Relaxed structures: amorphous SiO2/HfO2 with an oxide layer of 75% C and 25% Sc

Each slab has the added oxide between SiO2 below and HfO2 above. Learned potentials melted, quenched and relaxed it. DFT then relaxed only its middle, for up to 12 steps.

A slab (C6Hf24O111Sc2Si24), relaxed in r2SCAN:
167
Lattice="10.5 0 0 0 10.5 0 0 0 30" pbc="T T F"
O 0.461 9.756 5.2
O 0.655 1.933 5.306
O 9.621 7.134 5.395
O 3.019 0.403 5.633
O 9.746 4.379 5.699
Si 1.363 0.512 5.81
Si 9.87 8.713 5.894
O 8.379 9.39 5.884
Si 10.28 2.947 6.29
Si 9.252 5.818 6.343
O 5.738 10.232 6.313
O 7.651 5.815 6.749
Si 4.124 10.233 6.69
O 8.962 2.128 6.828
O 4.944 6.432 6.827
O 3.642 8.702 6.751
Si 7.14 9.61 6.941
O 2.16 6.698 7.29
O 0.056 8.493 7.347
O 1.25 0.537 7.426
Si 6.43 6.566 7.541
Si 3.674 7.267 7.462
O 0.745 3.134 7.606
O 6.796 8.162 7.604
O 10.139 5.967 7.7
Si 0.728 7.141 7.942
O 7.773 0.113 8.054
O 4.055 0.388 8.184
Si 8.644 1.46 8.28
Si 0.999 1.764 8.463
O 10.064 1.33 9.094
O 6.143 5.999 9.063
O 3.961 7.389 9.057
O 7.805 2.397 9.336
O 2.259 1.831 9.47
O 0.757 7.34 9.54
Si 3.325 0.579 9.587
Si 5.098 6.788 10.032
O 2.461 9.781 10.002
O 4.456 0.746 10.736
O 5.752 8.018 10.841
Si 7.79 2.346 10.965
O 1.444 5.431 11.123
O 4.498 5.785 11.134
Si 0.791 6.923 11.097
O 8.278 0.825 11.415
O 6.284 2.795 11.398
O 0.419 10.402 11.444
Si 1.832 9.612 11.487
O 8.907 3.323 11.705
O 3.414 3.415 11.688
O 1.729 8.041 11.831
O 9.855 7.067 11.857
Si 2.177 4.413 12.17
Si 4.398 0.317 12.321
Si 9.572 0.273 12.268
Si 4.943 3.07 12.305
Si 5.97 8.185 12.443
O 2.878 10.276 12.556
O 0.946 3.545 12.76
Si 4.451 5.725 12.777
O 7.462 7.754 12.771
O 5.486 9.7 12.772
Si 9.916 3.08 12.967
O 4.72 1.683 13.127
Si 9.047 7.823 13.083
O 9.274 9.438 13.089
O 5.305 4.395 13.191
O 2.917 5.424 13.226
O 9.925 1.495 13.277
O 5.041 7.127 13.286
O 9.29 3.947 14.243
O 9.41 7.238 14.5
O 3.565 8.532 15.196
O 3.317 0.311 15.335
C 3.439 9.652 15.301
O 7.247 9.947 15.399
C 9.522 3.654 15.543
C 8.319 10.207 15.725
O 10.191 2.629 15.803
O 9.404 10.495 16.041
O 6.955 6.384 16.068
C 5.955 5.815 16.284
Sc 9.331 6.617 16.34
O 9.038 4.45 16.393
O 4.95 5.275 16.436
O 5.344 2.042 16.57
O 0.805 6.055 16.744
Sc 0.387 1.302 17.284
O 7.372 2.456 17.508
O 8.809 8.029 17.535
O 1.822 10.489 17.503
Hf 3.628 1.055 17.609
C 6.155 2.083 17.556
O 2.082 2.557 17.599
C 1.579 6.634 17.576
O 1.702 7.878 17.629
O 4.384 9.718 17.638
O 2.256 5.842 18.404
O 5.63 1.682 18.687
O 10.201 2.518 18.698
O 6.975 4.952 18.805
O 10.135 10.473 18.864
Hf 8.477 3.727 18.987
Hf 1.368 3.848 19.017
O 10.093 5.056 18.996
O 6.841 9.817 19.13
Hf 1.58 9.351 19.242
Hf 8.683 8.974 19.266
Hf 4.903 9.036 19.387
O 3.269 0.677 19.549
O 5.278 7.096 19.501
O 3.24 3.942 19.803
O 0.109 8.033 19.815
O 3.039 8.149 20.029
O 8.252 2.255 20.335
Hf 6.698 5.993 20.447
Hf 3.349 6.077 20.38
O 8.199 7.392 20.413
Hf 6.64 0.976 20.578
Hf 10.158 1.204 20.566
Hf 10.046 6.299 20.594
O 1.231 2.594 20.683
Hf 3.35 2.155 20.877
O 1.432 5.437 20.948
O 8.478 4.886 20.994
O 1.188 10.32 21.005
O 8.545 10.316 21.042
O 5.234 2.336 21.103
O 4.971 5.187 21.14
O 5.159 10.07 21.086
O 3.212 0.987 22.687
O 6.714 0.988 22.687
O 10.215 0.985 22.689
O 3.215 6.237 22.685
O 6.718 6.238 22.684
O 10.217 6.238 22.683
O 3.215 3.71 22.882
O 6.713 3.71 22.882
O 10.212 3.71 22.884
O 3.214 8.96 22.88
O 6.716 8.962 22.881
O 10.214 8.959 22.883
Hf 1.464 4.824 23.167
Hf 4.964 4.825 23.168
Hf 8.462 4.824 23.169
Hf 1.464 10.074 23.171
Hf 4.965 10.075 23.169
Hf 8.466 10.075 23.172
Hf 3.214 2.237 24.271
Hf 6.712 2.238 24.271
Hf 10.213 2.238 24.273
Hf 3.214 7.488 24.269
Hf 6.715 7.488 24.269
Hf 10.214 7.485 24.27
O 1.464 0.942 24.644
O 4.963 0.941 24.642
O 8.465 0.943 24.644
O 1.464 6.192 24.638
O 4.966 6.194 24.639
O 8.464 6.193 24.64
O 1.464 3.383 24.695
O 4.964 3.384 24.696
O 8.46 3.383 24.698
O 1.465 8.633 24.697
O 4.964 8.634 24.693
O 8.464 8.634 24.698

A slab (C6Hf24O111Sc2Si24), relaxed in r2SCAN:
167
Lattice="10.5 0 0 0 10.5 0 0 0 30" pbc="T T F"
O 3.448 8.718 5.168
O 0.634 7.739 5.323
O 6.03 9.548 5.298
O 8.596 8.468 5.657
O 4.009 0.845 5.764
O 7.993 0.663 5.93
Si 2.166 7.961 5.894
Si 4.506 9.771 5.879
O 9.42 3.087 6.048
O 9.349 5.873 6.14
O 2.666 6.396 6.12
Si 7.485 9.611 6.071
O 3.148 3.468 6.232
Si 9.773 7.464 6.212
O 10.472 0.589 6.314
Si 9.185 1.55 6.608
Si 3.411 1.947 6.827
Si 2.521 4.906 6.828
Si 9.834 4.478 6.853
O 0.948 4.583 7.002
O 1.863 9.152 7.008
Si 1.078 0.036 7.37
O 2.069 1.305 7.485
O 4.611 9.432 7.477
O 7.209 9.273 7.634
O 10.144 7.732 7.789
O 4.399 2.02 8.125
O 8.902 1.745 8.208
O 3.348 5.159 8.185
O 9.188 4.302 8.342
Si 5.838 8.989 8.432
O 0.243 10.16 8.71
O 5.655 7.423 8.82
Si 10.394 8.626 9.117
Si 9.094 2.962 9.28
Si 3.982 2.003 9.688
Si 3.27 4.947 9.77
O 5.905 9.83 9.805
O 9.066 8.472 10.028
O 3.237 3.377 10.092
O 1.135 8.222 10.101
O 2.995 0.811 10.223
O 10.456 2.793 10.165
O 1.868 5.534 10.267
Si 5.768 6.698 10.266
O 7.888 3.009 10.376
O 7.213 5.982 10.361
O 4.548 5.663 10.456
O 5.317 1.913 10.58
O 9.823 5.668 10.963
Si 6.176 9.391 11.344
O 5.706 7.842 11.435
Si 0.855 5.574 11.511
Si 8.312 5.857 11.547
Si 8.895 8.634 11.644
Si 1.225 8.47 11.714
Si 2.56 0.707 11.802
Si 0.225 2.72 11.782
O 7.704 9.682 11.809
Si 7.85 3.048 12.026
O 1.175 1.466 12.103
Si 5.273 1.47 12.139
O 2.357 9.588 12.095
O 10.315 9.099 12.245
O 0.906 4.137 12.286
O 1.322 6.94 12.336
O 5.392 10.364 12.334
O 8.41 7.255 12.354
O 9.287 2.454 12.502
O 7.84 4.617 12.469
O 3.705 1.56 12.646
O 6.571 2.281 12.706
O 4.29 4.397 13.623
O 3.926 7.797 14.329
C 3.597 4.755 14.473
C 2.956 8.329 14.654
O 1.967 8.877 14.955
O 10.306 6.203 15.074
O 2.876 5.122 15.313
C 10.251 7.09 15.806
O 1.01 2.671 16.021
O 9.282 2.518 16.305
C 10.393 3.101 16.52
O 10.165 8.011 16.526
O 7.498 4.806 16.61
O 5.277 5.145 16.656
O 2.942 0.128 16.949
C 6.344 4.679 17.099
O 2.292 7.18 17.166
O 10.405 4.079 17.373
O 0.453 0.247 17.561
Hf 2.041 1.743 17.552
Hf 1.788 9.056 17.586
Sc 3.465 5.732 17.678
O 3.301 3.551 17.84
O 4.865 7.463 17.913
Sc 8.499 3.494 17.995
O 6.334 3.906 18.234
C 5.836 7.646 18.64
O 6.776 6.797 18.899
O 3.071 9.111 19.154
O 5.817 1.447 19.338
O 3.357 1.465 19.271
O 0.898 1.95 19.304
O 8.618 1.884 19.321
Hf 4.595 3.191 19.331
O 6.024 8.822 19.257
O 0.541 8.916 19.289
Hf 10.124 0.332 19.413
O 1.581 5.442 19.626
O 8.655 4.691 19.682
O 4.528 5.256 19.677
Hf 4.506 10.348 19.832
Hf 6.9 5.437 20.547
O 8.425 10.165 20.483
Hf 10.32 5.382 20.617
Hf 7.228 1.503 20.723
Hf 2.071 1.821 20.929
Hf 7.425 8.465 20.948
Hf 1.9 8.739 20.862
O 3.4 3.367 21.04
Hf 2.96 5.474 21.023
O 8.531 6.819 20.971
O 6.306 3.476 21.064
O 3.294 7.359 21.152
O 3.19 0.014 21.309
O 0.626 0.175 21.26
O 5.984 10.405 21.341
O 0.531 3.646 21.398
O 5.984 7.046 21.399
O 0.635 7.08 21.417
O 1.89 1.803 22.979
O 7.14 1.792 22.98
O 1.893 5.291 22.974
O 7.142 5.295 22.977
O 1.892 8.794 22.978
O 7.143 8.789 22.979
O 4.615 1.792 23.173
O 9.863 1.797 23.17
O 4.617 5.292 23.17
O 9.866 5.295 23.167
O 4.617 8.791 23.17
O 9.868 8.797 23.172
Hf 0.481 0.048 23.463
Hf 5.731 0.041 23.463
Hf 0.483 3.546 23.46
Hf 5.732 3.543 23.462
Hf 0.484 7.043 23.458
Hf 5.735 7.041 23.463
Hf 3.147 1.794 24.561
Hf 8.397 1.794 24.563
Hf 3.148 5.291 24.558
Hf 8.4 5.292 24.56
Hf 3.148 8.791 24.561
Hf 8.398 8.792 24.562
O 1.854 0.049 24.932
O 7.104 0.043 24.933
O 1.855 3.549 24.936
O 7.106 3.546 24.933
O 1.856 7.043 24.93
O 7.107 7.044 24.936
O 4.294 0.04 24.986
O 9.545 0.045 24.988
O 4.297 3.542 24.986
O 9.547 3.544 24.986
O 4.297 7.041 24.987
O 9.548 7.042 24.983

A slab (C6Hf24O111Sc2Si24), relaxed in r2SCAN:
167
Lattice="10.5 0 0 0 10.5 0 0 0 30" pbc="T T F"
O 6.463 9.793 5.322
O 0.962 0.732 5.375
O 8.982 10.395 5.383
O 3.79 0.089 5.603
O 9.45 2.54 5.623
O 8.366 7.775 5.56
O 7.145 3.904 5.702
O 9.337 5.275 5.933
Si 7.912 9.303 5.901
Si 9.97 1.032 5.983
O 4.889 5.607 6.006
O 4.597 8.189 6.05
Si 2.286 0.317 6.239
O 4.737 3.018 6.246
Si 5.062 9.721 6.16
Si 8.681 3.822 6.27
Si 5.747 4.28 6.437
Si 9.066 6.73 6.614
Si 4.341 6.861 6.911
O 0.046 7.358 6.944
O 1.889 9.407 6.951
O 2.49 1.681 7.113
O 2.732 6.909 7.256
Si 3.699 2.698 7.435
Si 1.471 7.931 7.508
O 7.829 9.237 7.534
O 9.979 0.842 7.599
O 5.452 10.163 7.699
O 8.748 3.639 7.89
O 8.011 6.479 7.874
O 3.157 4.156 7.976
O 6.177 4.528 7.988
O 5.326 6.929 8.22
O 0.675 4.201 8.614
Si 6.609 5.971 8.595
Si 6.807 9.943 8.589
O 4.516 2.015 8.654
O 7.668 0.77 9.01
Si 9.301 0.781 9.068
O 1.227 8.113 9.082
Si 9.738 3.675 9.155
Si 2.162 4.187 9.264
O 9.759 2.172 9.803
O 9.79 9.906 9.799
O 2.958 0.245 9.93
O 6.493 9.156 9.942
Si 3.641 1.714 9.991
O 2.428 2.798 10.072
O 9.29 4.778 10.235
O 6.723 5.904 10.193
Si 0.252 8.668 10.239
O 2.393 5.38 10.334
O 9.929 7.389 10.809
O 4.117 8.65 10.931
Si 2.849 9.665 11.142
O 4.56 1.791 11.308
Si 5.679 8.944 11.325
O 1.295 9.288 11.303
Si 9.67 5.874 11.369
Si 6.797 6.175 11.791
Si 2.087 5.665 11.923
O 0.491 5.291 12.139
O 6.385 7.712 12.072
O 8.333 5.946 12.287
O 2.286 7.179 12.348
O 5.769 10.227 12.342
Si 4.573 0.822 12.628
O 5.784 5.226 12.617
O 3.213 10.373 12.57
O 9.745 1.955 12.947
O 3.135 4.769 12.87
C 0.368 2.19 13.024
O 1.499 2.485 13.06
Si 4.54 5.357 13.67
O 4.497 1.694 13.936
Sc 2.725 7.823 14.134
O 4.382 6.874 14.162
O 1.001 0.004 14.29
Sc 3.135 3.045 14.581
O 8.054 3.837 14.889
O 4.577 4.293 14.875
C 1.962 0.11 15.026
C 8.025 2.721 15.147
O 1.663 6.478 15.079
O 7.985 1.569 15.385
O 2.7 9.551 15.429
O 1.714 4.3 15.57
O 2.358 1.193 15.668
O 6.068 9.111 15.707
C 7.214 9.213 15.681
O 8.381 9.333 15.653
C 1.298 5.479 15.797
O 0.472 5.736 16.749
O 10.13 2.258 17.035
Hf 9.38 0.548 17.078
O 6.135 3.194 17.215
O 0.552 9.814 17.267
Hf 2.699 10.335 17.474
C 5.222 3.672 17.722
O 7.565 0.278 18.105
O 4.283 4.178 18.211
O 3.824 8.652 18.155
O 4.331 0.672 18.383
O 2.023 1.54 18.367
O 9.365 4.278 18.65
O 9.335 7.708 18.603
Hf 0 5.954 18.737
O 6.534 7.976 18.652
Hf 5.81 9.73 18.879
O 9.927 0.713 19.026
Hf 0.385 2.711 18.963
O 1.488 4.565 19.066
Hf 0.219 9.123 19.186
O 1.388 7.398 19.379
O 2.049 9.833 19.677
O 7.12 2.534 19.974
Hf 3.247 7.979 19.961
Hf 3.145 1.095 20.139
Hf 7.888 7.672 20.121
Hf 8.203 0.9 20.172
Hf 8.102 4.25 20.233
O 7.019 5.887 20.225
Hf 3.086 4.228 20.256
O 3.884 6.101 20.494
O 7.017 9.739 20.47
O 1.808 2.579 20.564
O 4.354 2.686 20.598
O 9.603 6.04 20.621
O 4.406 9.618 20.598
O 9.609 2.617 20.65
O 9.536 9.447 20.703
O 3.128 0.847 22.289
O 8.381 0.853 22.275
O 3.129 4.337 22.296
O 8.382 4.349 22.275
O 3.131 7.835 22.289
O 8.384 7.847 22.273
O 0.406 0.849 22.485
O 5.652 0.849 22.473
O 0.407 4.347 22.488
O 5.654 4.347 22.479
O 0.409 7.849 22.48
O 5.655 7.845 22.469
Hf 4.534 2.597 22.775
Hf 9.791 2.599 22.767
Hf 4.537 6.095 22.774
Hf 9.792 6.099 22.763
Hf 4.538 9.595 22.766
Hf 9.793 9.599 22.764
Hf 1.874 0.845 23.876
Hf 7.122 0.849 23.858
Hf 1.872 4.344 23.88
Hf 7.126 4.349 23.86
Hf 1.874 7.844 23.874
Hf 7.125 7.848 23.855
O 8.413 2.603 24.232
O 3.164 6.093 24.248
O 8.414 6.103 24.227
O 3.165 9.59 24.237
O 8.413 9.599 24.225
O 0.722 2.596 24.304
O 3.165 2.589 24.253
O 5.973 2.599 24.294
O 0.721 6.099 24.3
O 5.974 6.102 24.294
O 0.723 9.597 24.301
O 5.974 9.599 24.288

A slab (C6Hf24O111Sc2Si24), relaxed in r2SCAN:
167
Lattice="10.5 0 0 0 10.5 0 0 0 30" pbc="T T F"
O 3.967 4.629 5.163
O 3.258 1.998 5.398
O 1.226 3.705 5.454
O 4.621 7.228 5.496
Si 2.859 3.557 5.758
O 6.643 5.344 5.826
Si 5.016 5.669 5.91
O 9.648 1.973 6.226
O 9.304 4.615 6.206
O 6.356 9.007 6.16
O 3.869 9.921 6.215
O 8.404 7.239 6.264
Si 10.417 3.417 6.437
Si 4.815 8.59 6.43
O 8.76 9.915 6.387
Si 3.644 0.997 6.645
Si 8.084 5.656 6.591
Si 7.81 8.662 6.792
Si 8.967 0.831 7.175
O 5.014 1.647 7.234
O 2.965 3.715 7.369
O 4.716 5.544 7.488
O 7.546 1.38 7.733
O 2.458 1.23 7.787
O 0.539 3.223 7.955
O 4.599 8.04 7.959
O 2.336 6.853 8.143
O 8.011 5.58 8.219
Si 2.073 2.758 8.322
Si 6.07 1.26 8.38
Si 3.93 6.607 8.385
O 7.625 8.585 8.425
O 9.85 0.458 8.47
O 5.637 10.237 8.749
O 10.43 6.488 8.943
O 0.984 8.976 9.035
Si 1.246 7.385 9.224
Si 9.05 5.808 9.443
Si 6.557 9.139 9.512
O 5.991 2.183 9.7
Si 0.106 10.195 9.653
O 2.476 3.066 9.841
O 4.064 6.017 9.878
O 9.304 4.365 10.146
O 0.855 0.903 10.448
O 5.818 7.977 10.364
O 8.464 6.793 10.584
O 1.876 7.159 10.726
O 7.217 10.068 10.661
O 9.684 9.49 10.782
Si 3.164 6.276 11.205
Si 5.964 2.547 11.279
Si 2.894 3.319 11.388
O 4.489 3.133 11.589
O 7.261 3.475 11.602
Si 8.848 3.864 11.625
O 2.616 4.872 11.792
Si 0.562 1.518 11.938
O 9.81 2.595 12
Si 5.633 7.74 11.971
Si 8.474 6.724 12.207
O 4.189 7.043 12.22
Si 6.774 10.339 12.195
O 6.082 1.275 12.278
O 1.947 2.324 12.292
Si 9.533 9.563 12.396
O 8.969 5.205 12.593
O 6.893 6.914 12.597
O 5.695 9.214 12.673
O 0.192 0.169 12.835
O 9.401 7.956 12.804
O 8.171 10.231 12.992
O 1.692 7.119 14.037
O 5.55 4.555 14.234
O 3.225 10.025 14.519
C 3.689 0.536 14.841
C 6.457 5.035 14.778
O 4.194 1.547 15.113
C 1.773 7.512 15.116
O 7.352 5.557 15.302
O 4.752 7.253 15.322
C 5.259 8.184 15.773
O 1.857 7.914 16.211
O 5.766 9.144 16.184
O 9.851 2.529 16.277
O 6.603 2.774 16.253
O 2.998 3.46 16.491
C 2.837 4.648 16.885
O 1.915 0.859 17.001
O 1.642 5.18 16.966
Hf 8.163 2.109 17.174
O 7.888 0.144 17.345
Hf 4.922 2.719 17.308
O 3.817 5.359 17.298
Sc 0.226 3.663 17.529
O 5.173 0.902 17.778
C 1.166 0.746 17.934
O 8.855 3.934 18.175
Sc 2.617 6.893 18.246
Hf 6.438 9.936 18.408
O 0.716 10.126 18.424
O 3.723 8.432 18.48
O 0.698 1.889 18.581
O 6.02 4.028 18.572
O 6.719 7.924 18.653
O 3.869 2.891 19.156
O 7.611 1.987 19.303
O 0.923 7.39 19.336
Hf 7.769 4.106 19.814
O 0.704 4.393 19.804
O 3.585 6.253 19.948
Hf 4.765 4.58 20.058
O 7.571 9.805 20.125
O 8.917 5.859 20.206
O 4.826 10.318 20.198
Hf 0.711 9.454 20.331
Hf 7.564 7.525 20.376
Hf 4.144 8.329 20.389
O 2.059 0.677 20.546
O 6.464 5.609 20.46
Hf 0.736 2.367 20.621
Hf 3.921 1.528 20.654
Hf 0.281 6.136 20.684
O 9.992 0.55 20.758
Hf 8.111 1.003 20.899
O 9.218 3.028 21.145
O 9.606 8.239 21.097
O 5.687 3.034 21.16
O 2.335 8.58 21.209
O 2.502 3.098 21.275
O 5.904 8.128 21.281
O 0.64 1.766 22.814
O 4.145 1.766 22.818
O 7.641 1.768 22.817
O 0.643 7.015 22.814
O 4.144 7.016 22.817
O 7.638 7.017 22.819
O 0.644 4.291 23.009
O 4.146 4.293 23.009
O 7.639 4.294 23.011
O 0.642 9.543 23.009
O 4.145 9.543 23.01
O 7.641 9.545 23.008
Hf 2.395 3.177 23.297
Hf 5.892 3.176 23.301
Hf 9.391 3.178 23.298
Hf 2.393 8.429 23.296
Hf 5.893 8.426 23.299
Hf 9.392 8.428 23.298
Hf 0.643 0.516 24.398
Hf 4.145 0.512 24.401
Hf 7.643 0.514 24.401
Hf 0.644 5.763 24.397
Hf 4.144 5.763 24.4
Hf 7.641 5.762 24.402
O 2.389 1.809 24.771
O 5.896 1.807 24.777
O 9.395 1.807 24.773
O 2.396 4.615 24.824
O 5.891 4.613 24.832
O 9.392 4.613 24.824
O 2.39 7.057 24.767
O 5.892 7.056 24.775
O 9.394 7.054 24.768
O 2.395 9.867 24.822
O 5.893 9.864 24.828
O 9.392 9.865 24.824

A slab (C6Hf24O111Sc2Si24), relaxed in r2SCAN:
167
Lattice="10.5 0 0 0 10.5 0 0 0 30" pbc="T T F"
O 2.502 4.258 5.13
O 5.231 5.897 5.352
O 10.445 3.09 5.549
Si 3.899 4.96 5.78
O 7.493 2.953 5.974
O 7.966 6.501 6.009
Si 1.437 3.488 6.143
O 4.702 3.563 6.107
Si 9.06 3.06 6.489
Si 6.396 6.218 6.496
O 0.376 6.528 6.522
O 2.119 2.193 6.807
O 3.147 6.063 6.752
Si 6.14 3.351 6.856
Si 9.309 6.097 6.892
O 9.16 4.525 7.133
O 6.425 4.864 7.434
Si 1.668 5.991 7.443
O 5.918 7.503 7.352
O 9.197 1.808 7.522
O 1.319 4.409 7.503
O 5.834 2.175 7.926
O 5.696 10.062 8.091
O 3.481 0.656 8.172
O 9.209 6.753 8.34
Si 2.323 1.757 8.36
Si 6.169 8.598 8.512
Si 5.029 0.92 8.591
O 7.749 8.847 8.703
O 0.892 1.212 8.881
O 1.892 6.64 8.922
Si 9.854 1.72 9.005
O 3.008 3 9.126
Si 8.884 7.919 9.399
O 9.722 3.204 9.608
O 5.662 7.808 9.866
O 9.136 0.701 10.05
O 10.086 8.824 10.076
O 5.13 0.918 10.198
Si 1.579 6.078 10.467
Si 3.343 3.509 10.617
O 0.109 5.437 10.657
O 8.177 7.203 10.663
O 4.889 3.735 10.861
O 2.626 4.923 10.861
Si 9.695 4.089 11.014
Si 6.612 7.17 11.026
Si 9.891 10.153 11.028
O 2.662 2.304 11.529
O 8.342 4.478 11.592
O 6.246 5.716 11.565
O 1.879 7.25 11.597
O 0.672 0.426 11.707
Sc 4.999 0.032 11.848
O 3.809 9.043 11.832
Si 6.251 3.995 11.856
O 0.123 3.081 11.969
O 6.5 8.478 12.115
Si 1.196 1.935 12.159
O 6.797 2.291 12.25
O 8.95 9.683 12.323
Si 3.049 7.844 12.564
O 4.05 6.607 13.025
Si 7.547 9.357 12.996
O 6.685 0.161 13.392
O 5.47 4.226 13.421
O 4.12 0.859 13.625
O 9.867 7.073 13.59
C 0.071 6.171 13.675
O 1.539 1.931 13.765
O 0.811 5.304 13.84
Si 4.96 5.66 13.929
O 2.582 8.463 14.022
O 6.442 6.502 14.257
Sc 6.032 1.784 14.412
O 7.569 8.413 14.423
Si 2.901 1.565 14.489
C 6.448 7.735 14.589
O 3.755 2.815 15.126
O 5.42 8.27 15.081
O 7.679 3.403 15.193
Hf 3.653 9.432 15.343
O 4.269 5.398 15.393
O 2.5 0.52 15.646
O 5.253 0.397 15.882
O 10.103 0.731 16.039
Si 3.881 4.046 16.198
C 7.921 2.919 16.302
O 9.579 6.127 16.369
O 7.233 1.838 16.622
C 9.812 7.248 16.555
O 10.025 8.365 16.772
C 0.202 0.573 16.993
O 2.917 8.739 17.039
O 2.554 4.227 17.1
O 8.788 3.334 17.187
O 5.107 3.586 17.201
O 7.156 7.288 17.494
Hf 5.86 0.785 17.703
C 6.376 8.112 17.684
O 5.542 8.918 17.851
O 0.752 0.432 18.032
O 4.058 0.482 18.737
O 7.416 10.461 18.666
Hf 2.452 9.447 18.756
O 0.395 5.497 18.912
Hf 9.391 4.047 19.018
Hf 2.269 4.505 19.036
O 7.487 4.942 19.029
O 4.111 5.606 18.991
Hf 5.54 4.093 19.083
O 6.093 2.131 19.482
O 0.869 3.006 19.483
O 0.95 8.364 19.465
O 3.701 3.166 19.778
O 3.511 8.36 19.933
O 8.995 2.35 20.066
Hf 7.588 0.814 20.352
O 6.026 7.443 20.391
O 9.023 7.476 20.416
Hf 4.148 1.348 20.526
Hf 0.358 6.842 20.469
Hf 7.542 6.253 20.641
O 2.134 0.654 20.667
Hf 4.22 6.746 20.683
Hf 0.328 1.615 20.802
O 9.299 4.909 20.94
O 2.247 5.641 20.872
O 5.741 0.15 21.033
O 9.43 0.112 20.962
O 5.745 4.921 20.989
O 0.517 3.211 22.542
O 4.015 3.211 22.543
O 7.517 3.213 22.542
O 0.518 8.461 22.544
O 4.016 8.461 22.546
O 7.52 8.463 22.545
O 0.521 0.487 22.738
O 4.021 0.487 22.739
O 7.521 0.488 22.736
O 0.523 5.739 22.739
O 4.022 5.738 22.739
O 7.522 5.74 22.736
Hf 2.271 4.623 23.029
Hf 5.772 4.624 23.026
Hf 9.272 4.625 23.026
Hf 2.27 9.873 23.03
Hf 5.771 9.875 23.028
Hf 9.271 9.874 23.029
Hf 0.521 1.96 24.127
Hf 4.022 1.96 24.127
Hf 7.522 1.961 24.125
Hf 0.523 7.209 24.129
Hf 4.023 7.208 24.129
Hf 7.523 7.209 24.128
O 2.268 3.253 24.502
O 5.769 3.254 24.498
O 9.268 3.254 24.498
O 2.268 8.503 24.504
O 5.769 8.504 24.5
O 9.271 8.504 24.502
O 2.272 0.812 24.553
O 5.773 0.813 24.552
O 9.271 0.812 24.552
O 2.274 6.061 24.554
O 5.774 6.063 24.552
O 9.273 6.063 24.552
